Relaxed surfaces of NaNdS2O8 (P-1)

Miller indices refer to the conventional cell with roughly a = 6.3 Å, b = 7.0 Å, c = 7.2 Å, alpha = 99.0°, beta = 96.3°, gamma = 90.9°. A slab's termination, or an adsorbate's site, needn't be the most stable one. Unless it was free, the lattice is the bulk crystal's, which may come from another functional.

A (010) slab with H2O added as an adsorbate (2 H, 4 Na, 4 Nd, 33 O and 8 S atoms), relaxed in r2SCAN with the first 15 atoms held:
51
Lattice="6.3126 0 0 0.7879 7.0793 0 0 0 28.6337" pbc="T T F"
O 2.853 5.474 6.582
O 6.33 1.166 7.398
O 4.696 4.081 7.398
Na 0.732 5.23 7.506
O 4.864 6.499 7.494
S 3.901 5.35 7.573
O 1.816 2.818 7.678
S 0.929 1.843 8.344
Nd 4.122 1.826 8.322
O 3.318 5.291 8.938
O 1.87 0.865 8.975
O 6.364 2.464 9.365
O 6.938 5.866 9.795
O 4.308 0.296 10.32
O 3.708 2.883 10.367
S 6.025 6.329 10.855
Nd 2.842 6.396 10.954
O 5.156 5.271 11.39
S 2.901 2.896 11.605
O 2.091 4.134 11.639
O 1.989 1.74 11.668
Na 6.099 2.951 11.719
O 6.887 6.911 11.915
O 3.852 2.865 12.737
O 3.057 6.446 13.385
O 6.35 2.394 14.146
O 4.139 0.483 14.447
Na 0.816 6.378 14.366
O 4.815 5.168 14.475
S 4.006 6.409 14.52
O 1.747 4.051 14.713
Nd 4.066 2.901 15.146
S 0.884 2.973 15.217
O 1.82 1.939 15.761
O 3.216 6.427 15.764
O 6.257 3.417 16.267
O 6.908 6.934 16.688
O 4.239 1.347 17.17
O 3.621 4.013 17.219
S 5.2 0.344 17.734
Nd 2.004 0.451 17.844
O 5.144 6.351 18.293
O 1.829 2.941 18.474
S 2.899 3.977 18.513
Na 5.961 4.02 18.475
O 2.249 5.304 18.72
O 6.047 0.982 18.766
O 3.849 3.667 19.589
O 2.986 1.023 20.092
H 3.31 1.948 20.11
H 3.724 0.473 20.374

A (010) slab with NH3 added as an adsorbate (3 H, 1 N, 4 Na, 4 Nd, 32 O and 8 S atoms), relaxed in r2SCAN with the first 15 atoms held:
52
Lattice="6.3126 0 0 0.7879 7.0793 0 0 0 28.6337" pbc="T T F"
O 2.853 5.474 6.582
O 6.33 1.166 7.398
O 4.696 4.081 7.398
Na 0.732 5.23 7.506
O 4.864 6.499 7.494
S 3.901 5.35 7.573
O 1.816 2.818 7.678
S 0.929 1.843 8.344
Nd 4.122 1.826 8.322
O 3.318 5.291 8.938
O 1.87 0.865 8.975
O 6.364 2.464 9.365
O 6.938 5.866 9.795
O 4.308 0.296 10.32
O 3.708 2.883 10.367
S 6.024 6.328 10.855
Nd 2.841 6.397 10.949
O 5.154 5.268 11.386
S 2.898 2.896 11.604
O 2.091 4.135 11.637
O 1.984 1.742 11.662
Na 6.094 2.953 11.721
O 6.885 6.91 11.915
O 3.844 2.863 12.741
O 3.077 6.453 13.367
O 6.343 2.407 14.148
Na 0.826 6.383 14.375
O 4.144 0.488 14.463
O 4.824 5.171 14.472
S 4.013 6.411 14.512
O 1.743 4.062 14.715
Nd 4.063 2.909 15.155
S 0.882 2.981 15.217
O 3.203 6.417 15.742
O 1.819 1.945 15.753
O 6.261 3.417 16.276
O 6.885 6.953 16.701
O 4.227 1.367 17.204
O 3.604 4.011 17.226
Nd 1.981 0.434 17.816
S 5.182 0.355 17.76
O 5.118 6.363 18.304
O 1.873 2.898 18.534
S 2.9 3.982 18.532
Na 5.992 4.061 18.47
O 2.172 5.28 18.691
O 6.038 0.974 18.795
O 3.873 3.781 19.605
N 2.699 0.727 20.288
H 3.365 1.496 20.341
H 3.917 6.977 20.679
H 1.911 0.984 20.873

A (010) slab with NH3 added as an adsorbate (3 H, 1 N, 4 Na, 4 Nd, 32 O and 8 S atoms), relaxed in r2SCAN with the first 15 atoms held:
52
Lattice="6.3126 0 0 0.7879 7.0793 0 0 0 28.6337" pbc="T T F"
O 2.853 5.474 6.582
O 6.33 1.166 7.398
O 4.696 4.081 7.398
Na 0.732 5.23 7.506
O 4.864 6.499 7.494
S 3.901 5.35 7.573
O 1.816 2.818 7.678
S 0.929 1.843 8.344
Nd 4.122 1.826 8.322
O 3.318 5.291 8.938
O 1.87 0.865 8.975
O 6.364 2.464 9.365
O 6.938 5.866 9.795
O 4.308 0.296 10.32
O 3.708 2.883 10.367
S 6.024 6.328 10.855
Nd 2.841 6.395 10.95
O 5.155 5.268 11.386
S 2.899 2.894 11.604
O 2.09 4.133 11.638
O 1.985 1.74 11.663
Na 6.092 2.945 11.721
O 6.884 6.909 11.916
O 3.845 2.861 12.74
O 3.072 6.443 13.369
O 6.34 2.392 14.15
Na 0.822 6.383 14.369
O 4.138 0.481 14.461
O 4.824 5.164 14.47
S 4.01 6.402 14.513
O 1.739 4.05 14.715
Nd 4.059 2.903 15.156
S 0.879 2.969 15.218
O 3.203 6.404 15.745
O 1.817 1.935 15.755
O 6.258 3.406 16.276
O 6.882 6.941 16.701
O 4.22 1.357 17.197
O 3.6 4.005 17.223
Nd 1.977 0.421 17.82
S 5.179 0.351 17.756
O 5.121 6.359 18.312
O 1.879 2.886 18.538
S 2.906 3.969 18.535
Na 5.992 4.059 18.465
O 2.179 5.269 18.703
O 6.036 0.981 18.785
O 3.885 3.761 19.6
N 2.689 0.737 20.295
H 3.29 1.558 20.34
H 3.978 7.024 20.679
H 1.89 0.926 20.889

A (010) slab (4 Na, 4 Nd, 32 O and 8 S atoms), relaxed in r2SCAN with the first 15 atoms held:
48
Lattice="6.3126 0 0 0.7879 7.0793 0 0 0 28.6337" pbc="T T F"
O 2.853 5.474 6.582
O 6.33 1.166 7.398
O 4.696 4.081 7.398
Na 0.732 5.23 7.506
O 4.864 6.499 7.494
S 3.901 5.35 7.573
O 1.816 2.818 7.678
S 0.929 1.843 8.344
Nd 4.122 1.826 8.322
O 3.318 5.291 8.938
O 1.87 0.865 8.975
O 6.364 2.464 9.365
O 6.938 5.866 9.795
O 4.308 0.296 10.32
O 3.708 2.883 10.367
S 6.025 6.329 10.856
Nd 2.841 6.396 10.95
O 5.156 5.271 11.391
S 2.906 2.896 11.609
O 2.094 4.134 11.643
O 1.993 1.741 11.674
Na 6.104 2.948 11.729
O 6.887 6.911 11.915
O 3.859 2.867 12.738
O 3.059 6.438 13.374
O 6.345 2.391 14.196
O 4.137 0.484 14.438
Na 0.814 6.357 14.385
O 4.823 5.17 14.47
S 4.012 6.408 14.504
O 1.762 4.032 14.721
Nd 4.077 2.908 15.163
S 0.893 2.974 15.256
O 3.211 6.421 15.746
O 1.823 1.929 15.794
O 6.292 3.438 16.315
O 6.866 6.838 16.751
O 4.26 1.359 17.135
O 3.602 4.014 17.175
Nd 2.009 0.398 17.792
S 5.201 0.384 17.77
O 5.101 6.491 18.439
S 3.022 3.955 18.542
O 2.058 2.807 18.622
Na 6.192 4.055 18.609
O 6.114 1.065 18.712
O 2.229 5.224 18.72
O 4.071 3.828 19.531
